Relaxed structures from a DFT study of an adlayer of SiF on Co/Si-terminated CoSi2(110)

They can include metastable forms and reference structures, such as a clean host or a free molecule. Learned potentials proposed many of the starting structures, and made any amorphous part.

A slab (Co30F13Si73), relaxed in rev-vdW-DF2 with the first 54 atoms held:
116
Lattice="11.3475 0 0 -3.7825 10.6985 0 0 0 25" pbc="T T F"
Co 0 0 6
Si 6.935 0.446 6
Si 9.456 1.337 6
Co 5.043 1.783 6
Si 0.63 2.229 6
Si 3.152 3.12 6
Co -1.261 3.566 6
Si 5.674 4.012 6
Si 8.195 4.904 6
Co 3.783 5.349 6
Si -0.63 5.795 6
Si 1.891 6.687 6
Co -2.522 7.132 6
Si 4.413 7.578 6
Si 6.935 8.47 6
Co 2.522 8.915 6
Si -1.891 9.361 6
Si 0.63 10.253 6
Si 1.261 0.446 7.891
Co 8.195 0.892 7.891
Si 3.783 1.337 7.891
Si 6.304 2.229 7.891
Co 1.891 2.675 7.891
Si 8.826 3.12 7.891
Si 0 4.012 7.891
Co 6.935 4.458 7.891
Si 2.522 4.904 7.891
Si 5.043 5.795 7.891
Co 0.63 6.241 7.891
Si 7.565 6.687 7.891
Si -1.261 7.578 7.891
Co 5.674 8.024 7.891
Si 1.261 8.47 7.891
Si 3.782 9.361 7.891
Co -0.63 9.807 7.891
Si 6.304 10.253 7.891
Co 0 0 9.783
Si 6.935 0.446 9.783
Si 9.456 1.337 9.783
Co 5.043 1.783 9.783
Si 0.63 2.229 9.783
Si 3.152 3.12 9.783
Co -1.261 3.566 9.783
Si 5.674 4.012 9.783
Si 8.195 4.904 9.783
Co 3.783 5.349 9.783
Si -0.63 5.795 9.783
Si 1.891 6.687 9.783
Co -2.522 7.132 9.783
Si 4.413 7.578 9.783
Si 6.935 8.47 9.783
Co 2.522 8.915 9.783
Si -1.891 9.361 9.783
Si 0.63 10.253 9.783
Si -0.021 3.989 11.649
Si 5.018 5.786 11.646
Si 7.579 6.695 11.621
Si -1.248 7.579 11.645
Si 6.298 10.267 11.646
Si 1.231 0.431 11.663
Co 8.191 0.889 11.677
Si 3.801 1.368 11.664
Si 6.295 2.224 11.66
Si 8.828 3.108 11.652
Co 6.928 4.466 11.7
Si 2.555 4.905 11.667
Co 0.65 6.222 11.713
Co 5.672 8.018 11.708
Si 1.279 8.469 11.659
Si 3.77 9.363 11.661
Co -0.623 9.828 11.735
Co 1.886 2.673 11.755
Si 6.95 0.455 13.526
Si 0.547 2.192 13.515
Si 5.682 4.017 13.511
Si 8.213 4.989 13.451
Si -0.629 5.71 13.497
Si 4.4 7.568 13.489
Si 7 8.435 13.455
Si -1.93 9.38 13.536
Si 0.68 10.285 13.52
Si 9.368 1.3 13.598
Si 3.169 3.141 13.577
Si 1.881 6.708 13.565
Co 5.072 1.834 13.713
Co 9.996 3.515 13.711
Co 3.809 5.355 13.705
Co -2.462 7.163 13.659
Co 2.565 8.903 13.713
Co 7.477 10.677 13.7
Si 1.339 0.68 15.244
Si 3.629 1.099 15.23
Si 2.237 4.952 15.239
Si 7.408 6.745 15.24
Si -0.901 7.34 15.232
Si 8.404 3.479 15.281
Si 0.187 3.84 15.265
Si 5.276 5.843 15.269
Si 1.003 8.654 15.265
Si 6.198 9.754 15.274
Si 6.285 2.44 15.515
Si 3.917 9.167 15.501
Si 7.598 0.673 16.149
F 5.561 3.203 16.749
F 8.653 4.174 16.717
F -1.008 6.743 16.725
F 3.855 8.097 16.718
F 0.968 0.788 16.805
F 4.014 0.985 16.795
F -0.058 3.485 16.812
F 2.443 5.29 16.798
F 5.02 5.722 16.842
F 7.726 6.981 16.794
F 1.243 9.023 16.819
F 6.785 9.51 16.756
F 8.846 1.137 17.093

A slab (Co30F13Si73), relaxed in rev-vdW-DF2 with the first 54 atoms held:
116
Lattice="11.3475 0 0 -3.7825 10.6985 0 0 0 25" pbc="T T F"
Co 0 0 6
Si 6.935 0.446 6
Si 9.456 1.337 6
Co 5.043 1.783 6
Si 0.63 2.229 6
Si 3.152 3.12 6
Co -1.261 3.566 6
Si 5.674 4.012 6
Si 8.195 4.904 6
Co 3.783 5.349 6
Si -0.63 5.795 6
Si 1.891 6.687 6
Co -2.522 7.132 6
Si 4.413 7.578 6
Si 6.935 8.47 6
Co 2.522 8.915 6
Si -1.891 9.361 6
Si 0.63 10.253 6
Si 1.261 0.446 7.891
Co 8.195 0.892 7.891
Si 3.783 1.337 7.891
Si 6.304 2.229 7.891
Co 1.891 2.675 7.891
Si 8.826 3.12 7.891
Si 0 4.012 7.891
Co 6.935 4.458 7.891
Si 2.522 4.904 7.891
Si 5.043 5.795 7.891
Co 0.63 6.241 7.891
Si 7.565 6.687 7.891
Si -1.261 7.578 7.891
Co 5.674 8.024 7.891
Si 1.261 8.47 7.891
Si 3.782 9.361 7.891
Co -0.63 9.807 7.891
Si 6.304 10.253 7.891
Co 0 0 9.783
Si 6.935 0.446 9.783
Si 9.456 1.337 9.783
Co 5.043 1.783 9.783
Si 0.63 2.229 9.783
Si 3.152 3.12 9.783
Co -1.261 3.566 9.783
Si 5.674 4.012 9.783
Si 8.195 4.904 9.783
Co 3.783 5.349 9.783
Si -0.63 5.795 9.783
Si 1.891 6.687 9.783
Co -2.522 7.132 9.783
Si 4.413 7.578 9.783
Si 6.935 8.47 9.783
Co 2.522 8.915 9.783
Si -1.891 9.361 9.783
Si 0.63 10.253 9.783
Co 8.187 0.891 11.623
Si 6.302 2.233 11.647
Si 5.03 5.812 11.639
Si 7.592 6.651 11.631
Co 5.651 8.009 11.601
Si 6.288 10.262 11.618
Si 1.246 0.432 11.672
Si 3.793 1.367 11.669
Si 8.834 3.107 11.682
Si -0.037 3.996 11.684
Co 6.941 4.463 11.676
Si 2.562 4.938 11.692
Si -1.278 7.554 11.685
Si 1.301 8.483 11.683
Si 3.771 9.374 11.664
Co -0.617 9.801 11.745
Co 1.885 2.695 11.785
Co 0.64 6.238 11.773
Si 7.006 8.426 13.27
Si 0.527 2.144 13.538
Si 5.686 4.114 13.513
Si 8.172 4.894 13.544
Si -1.921 9.31 13.546
Si 0.716 10.331 13.515
Si 6.995 0.547 13.569
Si 9.393 1.238 13.551
Si 3.216 3.232 13.583
Si -0.672 5.68 13.569
Si 1.954 6.811 13.583
Si 4.509 7.721 13.559
Co 7.493 10.616 13.637
Co 5.084 1.868 13.666
Co 3.884 5.49 13.713
Co 8.78 7.088 13.732
Co 2.646 9.03 13.75
Co 9.947 3.474 13.764
Si 1.363 0.529 15.212
Si 3.611 1.187 15.202
Si 0.233 3.845 15.226
Si 2.264 5.029 15.209
Si -0.93 7.367 15.234
Si 1.034 8.654 15.236
Si 6.407 2.663 15.277
Si 5.365 5.898 15.336
Si 6.373 9.362 15.301
Si 7.337 7.165 15.546
Si 8.707 2.838 15.639
Si 4.009 9.518 15.596
F 5.705 3.011 16.685
F 3.827 8.332 16.72
F 1.025 0.422 16.782
F 3.992 1.054 16.758
F 0.09 3.444 16.783
F 8.759 4.016 16.771
F 2.413 5.347 16.777
F -0.956 6.881 16.767
F 1.211 9.043 16.789
Si 8.398 0.789 16.901
F 4.991 5.555 16.854
F 7.821 6.849 17.05
F 9.69 0.263 17.712
F 7.32 1.139 18.035

A slab (Co30F15Si75), relaxed in rev-vdW-DF2 with the first 54 atoms held:
120
Lattice="11.3475 0 0 -3.7825 10.6985 0 0 0 25" pbc="T T F"
Co 0 0 6
Si 6.935 0.446 6
Si 9.456 1.337 6
Co 5.043 1.783 6
Si 0.63 2.229 6
Si 3.152 3.12 6
Co -1.261 3.566 6
Si 5.674 4.012 6
Si 8.195 4.904 6
Co 3.783 5.349 6
Si -0.63 5.795 6
Si 1.891 6.687 6
Co -2.522 7.132 6
Si 4.413 7.578 6
Si 6.935 8.47 6
Co 2.522 8.915 6
Si -1.891 9.361 6
Si 0.63 10.253 6
Si 1.261 0.446 7.891
Co 8.195 0.892 7.891
Si 3.783 1.337 7.891
Si 6.304 2.229 7.891
Co 1.891 2.675 7.891
Si 8.826 3.12 7.891
Si 0 4.012 7.891
Co 6.935 4.458 7.891
Si 2.522 4.904 7.891
Si 5.043 5.795 7.891
Co 0.63 6.241 7.891
Si 7.565 6.687 7.891
Si -1.261 7.578 7.891
Co 5.674 8.024 7.891
Si 1.261 8.47 7.891
Si 3.782 9.361 7.891
Co -0.63 9.807 7.891
Si 6.304 10.253 7.891
Co 0 0 9.783
Si 6.935 0.446 9.783
Si 9.456 1.337 9.783
Co 5.043 1.783 9.783
Si 0.63 2.229 9.783
Si 3.152 3.12 9.783
Co -1.261 3.566 9.783
Si 5.674 4.012 9.783
Si 8.195 4.904 9.783
Co 3.783 5.349 9.783
Si -0.63 5.795 9.783
Si 1.891 6.687 9.783
Co -2.522 7.132 9.783
Si 4.413 7.578 9.783
Si 6.935 8.47 9.783
Co 2.522 8.915 9.783
Si -1.891 9.361 9.783
Si 0.63 10.253 9.783
Si 1.244 0.446 11.64
Co 8.183 0.897 11.642
Si 6.301 10.246 11.642
Si 3.814 1.349 11.675
Si 6.283 2.255 11.67
Co 1.886 2.672 11.745
Si 8.832 3.132 11.66
Si -0.041 4.001 11.674
Co 6.938 4.471 11.673
Si 2.558 4.907 11.678
Si 5.024 5.801 11.659
Co 0.631 6.229 11.745
Si 7.597 6.678 11.677
Si -1.292 7.555 11.682
Co 5.678 8.015 11.675
Si 1.295 8.457 11.672
Si 3.77 9.365 11.661
Co -0.626 9.8 11.707
Si 6.916 0.529 13.47
Si 9.418 1.267 13.499
Si 0.563 2.165 13.51
Si 3.192 3.167 13.532
Si 5.706 4.069 13.537
Si -0.688 5.737 13.529
Si 4.437 7.66 13.527
Si 6.958 8.393 13.482
Si -1.978 9.375 13.462
Si 0.724 10.242 13.464
Si 8.091 4.848 13.632
Si 1.929 6.705 13.557
Co 5.067 1.881 13.732
Co 9.996 3.509 13.721
Co 3.854 5.411 13.713
Co 7.473 10.628 13.693
Co 8.807 7.033 13.787
Co 2.605 8.982 13.762
Si 1.373 0.608 15.235
Si 3.681 0.858 15.192
Si 0.239 3.834 15.225
Si 2.313 4.864 15.227
Si -1.124 8.123 15.204
Si 1.193 8.178 15.296
Si 8.638 2.958 15.398
Si 4.964 6.342 15.517
Si 6.144 10.142 15.503
Si 3.79 9.816 15.558
Si 5.571 2.831 15.797
Si 8.243 6.338 15.887
Si 7.19 1.315 16.397
Si 6.697 8.041 16.507
F 4.197 0.285 16.627
Si 6.524 4.869 16.566
F 9.98 0.626 16.657
F 4.173 2.945 16.678
F 3.97 6.81 16.708
F -1.617 8.675 16.66
F 1.148 0.588 16.825
F 0.175 3.353 16.754
F 2.451 4.912 16.824
F -1.753 6.036 16.77
F 9.03 3.502 16.886
F 1.421 7.863 16.851
F 3.597 9.207 17.057
F 7.506 1.356 17.974
F 6.303 8.027 18.064
F 6.382 4.939 18.169

A slab (Co30F15Si75), relaxed in rev-vdW-DF2 with the first 54 atoms held:
120
Lattice="11.3475 0 0 -3.7825 10.6985 0 0 0 25" pbc="T T F"
Co 0 0 6
Si 6.935 0.446 6
Si 9.456 1.337 6
Co 5.043 1.783 6
Si 0.63 2.229 6
Si 3.152 3.12 6
Co -1.261 3.566 6
Si 5.674 4.012 6
Si 8.195 4.904 6
Co 3.783 5.349 6
Si -0.63 5.795 6
Si 1.891 6.687 6
Co -2.522 7.132 6
Si 4.413 7.578 6
Si 6.935 8.47 6
Co 2.522 8.915 6
Si -1.891 9.361 6
Si 0.63 10.253 6
Si 1.261 0.446 7.891
Co 8.195 0.892 7.891
Si 3.783 1.337 7.891
Si 6.304 2.229 7.891
Co 1.891 2.675 7.891
Si 8.826 3.12 7.891
Si 0 4.012 7.891
Co 6.935 4.458 7.891
Si 2.522 4.904 7.891
Si 5.043 5.795 7.891
Co 0.63 6.241 7.891
Si 7.565 6.687 7.891
Si -1.261 7.578 7.891
Co 5.674 8.024 7.891
Si 1.261 8.47 7.891
Si 3.782 9.361 7.891
Co -0.63 9.807 7.891
Si 6.304 10.253 7.891
Co 0 0 9.783
Si 6.935 0.446 9.783
Si 9.456 1.337 9.783
Co 5.043 1.783 9.783
Si 0.63 2.229 9.783
Si 3.152 3.12 9.783
Co -1.261 3.566 9.783
Si 5.674 4.012 9.783
Si 8.195 4.904 9.783
Co 3.783 5.349 9.783
Si -0.63 5.795 9.783
Si 1.891 6.687 9.783
Co -2.522 7.132 9.783
Si 4.413 7.578 9.783
Si 6.935 8.47 9.783
Co 2.522 8.915 9.783
Si -1.891 9.361 9.783
Si 0.63 10.253 9.783
Si 1.241 0.454 11.642
Co 8.183 0.913 11.648
Co 5.686 8.002 11.646
Si 1.28 8.461 11.641
Si 3.794 9.365 11.644
Si 6.293 10.248 11.645
Si 3.808 1.362 11.674
Si 6.272 2.253 11.681
Co 1.896 2.689 11.743
Si 8.845 3.128 11.684
Si -0.045 3.992 11.688
Co 6.935 4.457 11.662
Si 2.566 4.924 11.688
Si 5.024 5.788 11.685
Co 0.626 6.226 11.743
Si 7.596 6.662 11.681
Si -1.287 7.553 11.674
Co -0.631 9.807 11.713
Si -2.012 9.35 13.437
Si 0.75 10.263 13.438
Si 6.922 0.537 13.481
Si 9.398 1.263 13.55
Si 0.576 2.155 13.511
Si 3.199 3.212 13.531
Si -0.677 5.704 13.531
Si 1.947 6.762 13.509
Si 6.945 8.377 13.481
Si 5.748 4.093 13.6
Si 8.121 4.822 13.6
Si 4.473 7.652 13.55
Co 2.618 8.979 13.669
Co 7.468 10.635 13.67
Co 5.053 1.909 13.762
Co 9.998 3.489 13.79
Co 3.873 5.427 13.792
Co 8.816 7.005 13.762
Si 1.362 0.547 15.22
Si 3.652 0.813 15.161
Si 0.326 3.777 15.24
Si 2.198 5.144 15.242
Si -1.133 8.104 15.162
Si 1.157 8.371 15.219
Si 3.88 9.615 15.477
Si 6.208 9.992 15.478
Si 8.714 2.878 15.59
Si 5.157 6.031 15.592
Si 5.547 2.625 15.866
Si 8.321 6.288 15.867
Si 6.937 4.454 16.416
Si 7.222 1.074 16.475
Si 6.646 7.836 16.478
F 4.124 0.342 16.648
F -1.607 8.579 16.648
F 10.023 0.378 16.719
F 4.191 2.995 16.725
F -1.67 5.921 16.726
F 3.845 8.528 16.714
F 1.172 0.498 16.811
F 0.465 3.261 16.756
F 2.057 5.666 16.756
F 1.348 8.431 16.81
F 9.397 3.066 17.055
F 4.476 5.841 17.059
F 6.938 4.451 18.033
F 7.509 1.025 18.054
F 6.359 7.885 18.058

A slab (Co30F15Si75), relaxed in rev-vdW-DF2 with the first 54 atoms held:
120
Lattice="11.3475 0 0 -3.7825 10.6985 0 0 0 25" pbc="T T F"
Co 0 0 6
Si 6.935 0.446 6
Si 9.456 1.337 6
Co 5.043 1.783 6
Si 0.63 2.229 6
Si 3.152 3.12 6
Co -1.261 3.566 6
Si 5.674 4.012 6
Si 8.195 4.904 6
Co 3.783 5.349 6
Si -0.63 5.795 6
Si 1.891 6.687 6
Co -2.522 7.132 6
Si 4.413 7.578 6
Si 6.935 8.47 6
Co 2.522 8.915 6
Si -1.891 9.361 6
Si 0.63 10.253 6
Si 1.261 0.446 7.891
Co 8.195 0.892 7.891
Si 3.783 1.337 7.891
Si 6.304 2.229 7.891
Co 1.891 2.675 7.891
Si 8.826 3.12 7.891
Si 0 4.012 7.891
Co 6.935 4.458 7.891
Si 2.522 4.904 7.891
Si 5.043 5.795 7.891
Co 0.63 6.241 7.891
Si 7.565 6.687 7.891
Si -1.261 7.578 7.891
Co 5.674 8.024 7.891
Si 1.261 8.47 7.891
Si 3.782 9.361 7.891
Co -0.63 9.807 7.891
Si 6.304 10.253 7.891
Co 0 0 9.783
Si 6.935 0.446 9.783
Si 9.456 1.337 9.783
Co 5.043 1.783 9.783
Si 0.63 2.229 9.783
Si 3.152 3.12 9.783
Co -1.261 3.566 9.783
Si 5.674 4.012 9.783
Si 8.195 4.904 9.783
Co 3.783 5.349 9.783
Si -0.63 5.795 9.783
Si 1.891 6.687 9.783
Co -2.522 7.132 9.783
Si 4.413 7.578 9.783
Si 6.935 8.47 9.783
Co 2.522 8.915 9.783
Si -1.891 9.361 9.783
Si 0.63 10.253 9.783
Si 1.244 0.446 11.64
Co 8.183 0.897 11.643
Si 6.301 10.246 11.641
Si 3.814 1.349 11.674
Si 6.282 2.255 11.669
Co 1.887 2.672 11.744
Si 8.832 3.132 11.659
Si -0.041 4.002 11.674
Co 6.938 4.471 11.673
Si 2.558 4.908 11.679
Si 5.023 5.801 11.66
Co 0.631 6.229 11.747
Si 7.597 6.678 11.677
Si -1.292 7.554 11.682
Co 5.677 8.015 11.675
Si 1.296 8.456 11.672
Si 3.77 9.364 11.661
Co -0.625 9.799 11.707
Si 6.916 0.529 13.468
Si 9.419 1.267 13.498
Si 0.564 2.167 13.511
Si 3.192 3.167 13.532
Si 5.706 4.068 13.537
Si -0.688 5.736 13.53
Si 4.439 7.66 13.53
Si 6.958 8.395 13.481
Si -1.977 9.374 13.462
Si 0.724 10.241 13.464
Si 8.091 4.847 13.632
Si 1.929 6.705 13.559
Co 5.067 1.88 13.732
Co 9.996 3.508 13.72
Co 3.855 5.411 13.715
Co 7.476 10.63 13.69
Co 8.806 7.033 13.787
Co 2.605 8.982 13.761
Si 1.373 0.607 15.234
Si 3.681 0.857 15.193
Si 0.236 3.836 15.225
Si 2.311 4.863 15.227
Si -1.124 8.122 15.205
Si 1.193 8.183 15.295
Si 8.634 2.958 15.396
Si 4.961 6.341 15.523
Si 6.146 10.147 15.499
Si 3.793 9.816 15.555
Si 5.569 2.829 15.798
Si 8.236 6.339 15.886
Si 7.189 1.314 16.395
Si 6.691 8.043 16.503
F 4.198 0.281 16.626
Si 6.522 4.866 16.569
F 9.981 0.633 16.652
F 4.17 2.94 16.679
F 3.963 6.803 16.713
F -1.617 8.674 16.66
F 1.147 0.589 16.824
F 0.171 3.355 16.755
F 2.449 4.906 16.825
F -1.761 6.038 16.771
F 9.026 3.503 16.883
F 1.421 7.876 16.852
F 3.61 9.203 17.053
F 7.507 1.354 17.971
F 6.298 8.03 18.061
F 6.384 4.936 18.171

A slab (Co30F15Si75), relaxed in rev-vdW-DF2 with the first 54 atoms held:
120
Lattice="11.3475 0 0 -3.7825 10.6985 0 0 0 25" pbc="T T F"
Co 0 0 6
Si 6.935 0.446 6
Si 9.456 1.337 6
Co 5.043 1.783 6
Si 0.63 2.229 6
Si 3.152 3.12 6
Co -1.261 3.566 6
Si 5.674 4.012 6
Si 8.195 4.904 6
Co 3.783 5.349 6
Si -0.63 5.795 6
Si 1.891 6.687 6
Co -2.522 7.132 6
Si 4.413 7.578 6
Si 6.935 8.47 6
Co 2.522 8.915 6
Si -1.891 9.361 6
Si 0.63 10.253 6
Si 1.261 0.446 7.891
Co 8.195 0.892 7.891
Si 3.783 1.337 7.891
Si 6.304 2.229 7.891
Co 1.891 2.675 7.891
Si 8.826 3.12 7.891
Si 0 4.012 7.891
Co 6.935 4.458 7.891
Si 2.522 4.904 7.891
Si 5.043 5.795 7.891
Co 0.63 6.241 7.891
Si 7.565 6.687 7.891
Si -1.261 7.578 7.891
Co 5.674 8.024 7.891
Si 1.261 8.47 7.891
Si 3.782 9.361 7.891
Co -0.63 9.807 7.891
Si 6.304 10.253 7.891
Co 0 0 9.783
Si 6.935 0.446 9.783
Si 9.456 1.337 9.783
Co 5.043 1.783 9.783
Si 0.63 2.229 9.783
Si 3.152 3.12 9.783
Co -1.261 3.566 9.783
Si 5.674 4.012 9.783
Si 8.195 4.904 9.783
Co 3.783 5.349 9.783
Si -0.63 5.795 9.783
Si 1.891 6.687 9.783
Co -2.522 7.132 9.783
Si 4.413 7.578 9.783
Si 6.935 8.47 9.783
Co 2.522 8.915 9.783
Si -1.891 9.361 9.783
Si 0.63 10.253 9.783
Co 8.199 0.886 11.642
Si 6.307 2.237 11.64
Si 8.833 3.116 11.643
Si 6.306 10.244 11.643
Si 1.231 0.45 11.66
Si 3.807 1.323 11.651
Co 1.881 2.674 11.739
Si -0.037 4.011 11.676
Co 6.936 4.466 11.667
Si 2.543 4.923 11.672
Si 5.022 5.809 11.661
Co 0.635 6.248 11.748
Si 7.584 6.686 11.665
Si -1.285 7.559 11.68
Co 5.668 8.016 11.657
Si 1.314 8.48 11.705
Si 3.769 9.349 11.667
Co -0.623 9.798 11.752
Si 3.254 3.145 13.45
Si 6.955 0.486 13.459
Si 9.399 1.267 13.54
Si 5.672 4.044 13.483
Si 6.929 8.425 13.484
Si -1.999 9.355 13.481
Co 5.123 1.794 13.637
Si 0.542 2.207 13.552
Si 8.137 4.887 13.554
Si -0.669 5.782 13.567
Si 1.944 6.707 13.569
Si 4.487 7.654 13.6
Si 0.689 10.255 13.581
Co 9.998 3.531 13.66
Co 3.842 5.421 13.699
Co 8.783 7.073 13.733
Co 7.455 10.666 13.674
Co 2.628 8.99 13.776
Si 3.535 1.373 15.126
Si 1.42 0.434 15.186
Si 8.572 2.892 15.234
Si 0.168 4.114 15.211
Si 2.449 4.533 15.204
Si -1.179 7.995 15.228
Si 1.13 8.248 15.262
Si 6.305 2.479 15.487
Si 6.167 10.086 15.487
Si 3.837 9.718 15.616
Si 4.695 6.237 15.702
Si 7.982 6.173 15.739
Si 6.244 4.632 16.508
Si 6.421 7.862 16.462
F 10.094 0.445 16.726
F 3.749 1.642 16.698
F 2.875 4.037 16.68
F 9.257 5.774 16.688
F 3.404 6.455 16.683
F -1.644 8.366 16.732
F 1.275 0.249 16.773
F 9.034 2.963 16.772
F -0.02 3.995 16.798
F 1.359 8.138 16.847
Si 6.669 0.704 17.031
F 3.947 8.787 16.991
F 5.396 0.018 17.71
F 6.319 4.562 18.115
F 6.387 7.864 18.073
F 7.61 1.134 18.239
